Relaxed surfaces of ScInBr2Se (Pnma)

Miller indices refer to the conventional cell with roughly a = 9.2 Å, b = 3.9 Å, c = 15.0 Å. A slab's termination, or an adsorbate's site, needn't be the most stable one. Unless it was free, the lattice is the bulk crystal's, which may come from another functional.

A (101) slab (16 Br, 8 In, 8 Sc and 8 Se atoms), relaxed in r2SCAN+rVV10 with the first 20 atoms held:
40
Lattice="3.8954 0 0 0 17.7771 0 0 0 30.874" pbc="T T F"
Br 0.974 12.971 11.869
Se 2.922 16.347 12.088
Sc 0.974 10.302 12.159
Se 0.974 7.658 12.395
Sc 0.974 0.137 12.987
In 0.974 4.859 13.55
Br 2.922 1.782 13.994
Br 2.922 10.551 14.071
In 2.922 14.152 14.173
Br 0.974 16.562 15.307
Br 2.922 6.482 15.567
In 0.974 8.892 16.701
Br 0.974 12.493 16.803
Br 0.974 3.485 16.88
In 2.922 0.408 17.324
Sc 2.922 5.13 17.887
Se 2.922 15.387 18.479
Sc 2.922 12.742 18.715
Se 0.974 6.697 18.786
Br 2.922 10.073 19.005
Br 2.922 1.203 7.474
In 0.974 3.422 8.537
Br 0.974 7.243 8.702
Br 0.974 15.926 8.8
In 2.922 12.975 9.473
Sc 2.922 17.638 9.715
Se 2.922 10.141 10.365
Sc 2.922 7.426 10.571
Se 0.974 1.411 10.672
Br 2.922 4.794 10.932
Br 0.974 0.473 19.942
Se 2.922 3.856 20.202
Sc 0.974 15.619 20.302
Se 0.974 12.903 20.509
Sc 0.974 5.407 21.159
In 0.974 10.069 21.401
Br 2.922 7.118 22.074
Br 2.922 15.801 22.172
In 2.922 1.845 22.337
Br 0.974 4.064 23.4

A (100) slab (16 Br, 8 In, 8 Sc and 8 Se atoms), relaxed in r2SCAN+rVV10 with the first 26 atoms held:
40
Lattice="3.8954 0 0 0 14.9128 0 0 0 35.7423" pbc="T T F"
Sc 0.974 14.152 12.038
Br 0.974 7.528 12.288
Br 2.922 4.299 12.818
Br 0.974 11.755 13.248
Br 2.922 0.071 13.778
Sc 2.922 6.696 14.028
In 0.974 2.894 15.081
Se 2.922 9.043 15.269
Se 0.974 5.87 15.635
In 2.922 12.019 15.823
Sc 0.974 8.217 16.876
Br 0.974 14.842 17.126
Br 2.922 3.158 17.656
Br 0.974 10.614 18.086
Br 2.922 7.385 18.616
Sc 2.922 0.761 18.866
In 0.974 4.563 19.919
Se 2.922 13.327 20.107
Se 0.974 1.586 20.473
In 2.922 10.35 20.662
Sc 0.974 14.152 21.715
Br 0.974 7.528 21.965
Br 2.922 4.299 22.495
Br 0.974 11.755 22.924
Br 2.922 0.071 23.454
Sc 2.922 6.696 23.704
Br 0.974 14.748 7.485
Br 2.922 3.129 7.99
Sc 2.922 0.755 9.083
In 0.974 4.366 10.062
Se 2.922 13.288 10.456
Se 0.974 1.535 10.785
In 2.922 10.492 11.204
In 0.974 3.036 24.539
Se 2.922 8.991 24.957
Se 0.974 5.831 25.286
In 2.922 11.823 25.681
Sc 0.974 8.211 26.659
Br 0.974 10.585 27.753
Br 2.922 7.292 28.257

A (102) slab (16 Br, 8 In, 8 Sc and 8 Se atoms), relaxed in r2SCAN+rVV10 with the first 26 atoms held:
40
Lattice="3.8954 0 0 0 24.4321 0 0 0 31.2557" pbc="T T F"
Br 0.974 13.586 12.524
Se 2.922 23.319 12.704
Sc 0.974 0.664 13.031
Se 2.922 16.872 13.144
Br 2.922 2.55 13.434
Br 2.922 7.506 13.356
In 0.974 10.155 13.624
Br 0.974 20.062 13.619
Sc 2.922 14.456 14.245
Sc 0.974 17.641 14.779
Br 2.922 12.035 15.405
In 2.922 21.941 15.4
Br 0.974 5.115 15.59
Br 0.974 0.159 15.668
Se 0.974 15.225 15.88
Sc 2.922 7.001 15.993
Se 0.974 8.778 16.321
Br 2.922 18.511 16.5
In 2.922 2.36 17.031
In 0.974 12.969 17.899
Br 0.974 21.251 18.431
Se 2.922 6.552 18.61
Sc 0.974 8.329 18.937
Se 2.922 0.104 19.05
Br 2.922 10.214 19.34
Br 0.974 3.295 19.525
Br 2.922 24.111 7.405
In 0.974 1.927 7.656
Br 0.974 21.779 9.717
Sc 2.922 23.673 10.09
Se 0.974 1.034 10.363
In 2.922 19.253 11.391
Sc 2.922 22.139 20.121
Sc 0.974 0.945 20.701
In 2.922 5.442 21.321
Br 2.922 19.644 21.25
Br 0.974 7.847 21.541
Se 0.974 22.879 21.778
Br 2.922 1.703 22.412
In 0.974 20.494 23.334

A (201) slab (24 Br, 12 In, 12 Sc and 12 Se atoms), relaxed in r2SCAN+rVV10 with the first 41 atoms held:
60
Lattice="3.8954 0 0 0 31.3561 0 0 0 32.9164" pbc="T T F"
Br 2.922 4.769 11.7
Sc 2.922 7.422 12.111
Br 2.922 19.362 12.052
In 2.922 13.04 12.176
Br 0.974 16.127 12.544
Sc 0.974 31.072 12.519
Se 2.922 10.038 12.567
In 2.922 27.131 12.691
In 0.974 21.396 13.771
Br 2.922 1.044 13.917
Se 0.974 7.133 13.894
Sc 2.922 17.455 13.942
In 0.974 4.131 14.286
Sc 0.974 9.749 14.351
Br 0.974 29.165 14.41
Br 0.974 12.402 14.762
Br 0.974 24.848 14.802
Se 0.974 18.736 15.217
Se 2.922 15.606 15.847
Br 2.922 9.494 16.262
Br 2.922 21.94 16.302
Br 2.922 5.177 16.654
Sc 2.922 24.594 16.713
In 2.922 30.211 16.778
Br 0.974 1.942 17.147
Sc 0.974 16.887 17.121
Se 2.922 27.209 17.169
In 2.922 12.946 17.293
In 0.974 7.211 18.373
Sc 2.922 3.27 18.545
Br 2.922 18.215 18.519
Se 0.974 24.304 18.497
In 0.974 21.302 18.888
Br 0.974 14.98 19.012
Sc 0.974 26.92 18.953
Br 0.974 10.663 19.404
Br 0.974 29.573 19.364
Se 0.974 4.551 19.819
Se 2.922 1.421 20.449
Br 2.922 7.755 20.904
Br 2.922 26.665 20.864
Br 2.922 2.121 7.481
Br 0.974 30.173 8.008
In 0.974 3.98 9.069
Sc 2.922 0.192 9.238
Br 0.974 7.718 10.246
Se 0.974 1.471 10.605
Se 2.922 29.708 11.303
Sc 2.922 10.492 21.343
In 2.922 15.943 21.637
Sc 0.974 2.679 21.771
Se 2.922 13.046 21.81
In 2.922 30.303 22.027
Br 2.922 4.088 23.099
Se 0.974 10.128 23.094
In 0.974 7.15 23.192
Br 0.974 0.807 23.602
Sc 0.974 12.797 23.672
Br 0.974 15.413 23.969
Br 2.922 12.444 25.476

A (101) slab (24 Br, 12 In, 12 Sc and 12 Se atoms), relaxed in r2SCAN+rVV10 with the first 22 atoms held:
60
Lattice="3.8954 0 0 0 17.7771 0 0 0 38.9913" pbc="T T F"
Br 0.974 16.562 15.307
Br 2.922 6.482 15.567
In 0.974 8.892 16.701
Br 0.974 12.493 16.803
Br 0.974 3.485 16.88
In 2.922 0.408 17.324
Sc 2.922 5.13 17.887
Se 2.922 15.387 18.479
Sc 2.922 12.742 18.715
Se 0.974 6.697 18.786
Br 2.922 10.073 19.005
Br 0.974 0.461 19.986
Se 2.922 3.837 20.205
Sc 0.974 15.569 20.276
Se 0.974 12.925 20.513
Sc 0.974 5.404 21.104
In 0.974 10.126 21.668
Br 2.922 7.049 22.111
Br 2.922 15.818 22.188
In 2.922 1.642 22.291
Br 0.974 4.052 23.424
Br 2.922 11.749 23.685
Br 2.922 1.182 7.453
In 0.974 3.402 8.498
Br 0.974 7.2 8.642
Br 0.974 15.923 8.79
In 2.922 12.956 9.472
Sc 2.922 17.621 9.696
Se 2.922 10.094 10.319
Sc 2.922 7.401 10.505
Se 0.974 1.401 10.651
Br 2.922 4.766 10.889
Br 0.974 12.974 11.81
Sc 0.974 10.221 12.117
Se 2.922 16.332 12.081
Se 0.974 7.624 12.34
Sc 0.974 0.128 12.953
In 0.974 4.843 13.491
Br 2.922 1.76 13.983
Br 2.922 10.561 14.015
In 2.922 14.255 14.243
In 0.974 14.056 24.748
Br 0.974 8.774 25.008
Br 0.974 17.751 24.976
In 2.922 5.691 25.5
Sc 2.922 10.406 26.038
Se 2.922 2.91 26.652
Sc 2.922 0.313 26.874
Se 0.974 11.979 26.91
Br 2.922 15.337 27.181
Br 0.974 5.768 28.102
Se 2.922 9.133 28.34
Sc 0.974 3.133 28.486
Se 0.974 0.44 28.673
Sc 0.974 10.69 29.295
In 0.974 15.355 29.519
Br 2.922 12.388 30.201
Br 2.922 3.334 30.349
In 2.922 7.133 30.494
Br 0.974 9.352 31.539
